Relaxed surfaces of Ni5Pt3 (P3m1)

Miller indices refer to the conventional cell with roughly a = 5.2 Å, c = 12.8 Å. A slab's termination, or an adsorbate's site, needn't be the most stable one. Unless it was free, the lattice is the bulk crystal's, which may come from another functional.

A (0001) slab with F added as an adsorbate (FNi45Pt27, net moment 48.8 μB), relaxed in r2SCAN with the first 36 atoms held:
73
Lattice="0 9.1 0 -7.8808 4.55 0 0 0 24.6318" pbc="T T F"
Pt -1.322 0.763 5.884
Ni -5.254 3.033 5.944
Pt -2.627 3.023 5.884
Ni 0 3.033 5.944
Pt -6.559 5.313 5.884
Pt -3.949 5.313 5.884
Pt -1.305 5.313 5.884
Pt -5.254 7.573 5.884
Ni -2.627 7.583 5.944
Pt 0 7.573 5.884
Pt -6.576 9.863 5.884
Pt -3.932 9.863 5.884
Ni -3.986 2.301 8.037
Ni -1.268 2.301 8.037
Ni -5.254 4.497 8.037
Ni 0 4.497 8.037
Ni -6.613 6.851 8.037
Ni -3.895 6.851 8.037
Ni -1.359 6.851 8.037
Ni -2.627 9.047 8.037
Ni -6.522 11.401 8.037
Pt 0 0 8.117
Pt -2.627 4.55 8.117
Pt -5.254 9.1 8.117
Pt -2.627 1.517 10.095
Ni 0 1.534 10.092
Ni -6.552 3.783 10.092
Ni -3.955 3.783 10.092
Ni -1.299 3.783 10.092
Pt -5.254 6.067 10.095
Ni -2.627 6.084 10.092
Pt 0 6.067 10.095
Ni -6.582 8.333 10.092
Ni -3.926 8.333 10.092
Ni -1.328 8.333 10.092
Ni -5.254 10.634 10.092
Ni -1.286 0.743 12.176
Pt -5.254 3.033 12.157
Pt 0 3.034 12.157
Ni -2.628 3.065 12.176
Ni -6.595 5.293 12.176
Ni -3.913 5.292 12.176
Ni -1.342 5.292 12.174
Ni -5.253 7.614 12.176
Pt -2.626 7.583 12.157
Ni 0 7.617 12.174
Ni -6.538 9.842 12.174
Ni -3.968 9.842 12.176
Ni -2.625 4.551 14.132
Ni -5.257 9.1 14.131
Ni -0.002 9.098 14.131
Ni -1.369 2.248 14.163
Ni -5.259 4.611 14.163
Ni -0.001 4.631 14.173
Ni -6.513 6.798 14.163
Ni -3.991 6.79 14.163
Ni -1.244 6.783 14.173
Ni -2.623 9.16 14.163
Ni -6.639 11.333 14.17
Ni -3.89 11.34 14.163
Pt -0.001 1.516 16.221
Pt -6.563 3.8 16.21
Pt -3.941 3.792 16.221
Pt -1.32 3.783 16.213
Ni -5.255 6.065 16.219
Pt -2.638 6.066 16.213
Pt -6.562 8.332 16.212
Pt -3.942 8.341 16.221
Pt -1.319 8.351 16.212
Pt -5.244 10.616 16.21
Ni -2.629 10.616 16.219
Ni -0.001 6.066 16.308
F -7.85 10.635 18.128

A (0001) slab with F added as an adsorbate (FNi45Pt27, net moment 49 μB), relaxed in r2SCAN with the first 36 atoms held:
73
Lattice="0 9.1 0 -7.8808 4.55 0 0 0 24.6318" pbc="T T F"
Ni -2.627 1.517 5.93
Pt 0 1.516 5.92
Pt -6.568 3.792 5.92
Pt -3.94 3.792 5.92
Pt -1.314 3.792 5.92
Ni -5.254 6.067 5.93
Pt -2.627 6.066 5.92
Ni 0 6.067 5.93
Pt -6.567 8.342 5.92
Pt -3.941 8.342 5.92
Pt -1.313 8.342 5.92
Pt -5.254 10.616 5.92
Ni 0 0 8.011
Ni -3.882 2.241 7.983
Ni -1.372 2.241 7.983
Ni -2.627 4.55 8.011
Ni -5.254 4.618 7.983
Ni 0 4.618 7.983
Ni -6.509 6.791 7.983
Ni -3.999 6.791 7.983
Ni -1.255 6.791 7.983
Ni -5.254 9.1 8.011
Ni -2.627 9.168 7.983
Ni -6.626 11.341 7.983
Ni -1.285 0.742 9.973
Pt -5.254 3.033 9.975
Pt 0 3.033 9.975
Ni -2.627 3.066 9.973
Ni -6.596 5.292 9.973
Ni -3.912 5.292 9.973
Ni -1.342 5.292 9.973
Ni -5.254 7.616 9.973
Pt -2.627 7.583 9.975
Ni 0 7.616 9.973
Ni -6.539 9.842 9.973
Ni -3.969 9.842 9.973
Ni -0.005 1.541 12.046
Ni -6.546 3.779 12.047
Ni -3.962 3.779 12.047
Ni -1.29 3.784 12.046
Ni -2.622 6.091 12.046
Ni -6.585 8.325 12.046
Ni -3.922 8.325 12.046
Ni -1.337 8.334 12.046
Ni -5.254 10.642 12.047
Pt -2.629 1.518 12.057
Pt -5.254 6.064 12.057
Pt -7.879 10.618 12.057
Pt -0.001 0 14.008
Pt -2.626 4.55 14.008
Pt -5.254 9.099 14.008
Ni -4.003 2.311 14.13
Ni -1.275 2.302 14.116
Ni -5.254 4.478 14.13
Ni -6.61 6.845 14.116
Ni -3.898 6.845 14.116
Ni -1.352 6.852 14.116
Ni -7.877 9.053 14.116
Ni -2.631 9.053 14.116
Ni -6.505 11.411 14.13
Pt -2.613 3.022 16.238
Ni 0 3.033 16.204
Pt -6.564 5.326 16.238
Pt -3.944 5.326 16.238
Ni -2.627 7.583 16.204
Pt -0.014 7.572 16.238
Pt -6.584 9.852 16.238
Pt -3.923 9.852 16.238
Pt -1.318 0.761 16.258
Ni -5.254 3.033 16.307
Pt -1.309 5.311 16.258
Pt -5.254 7.578 16.258
F -5.254 3.033 18.125
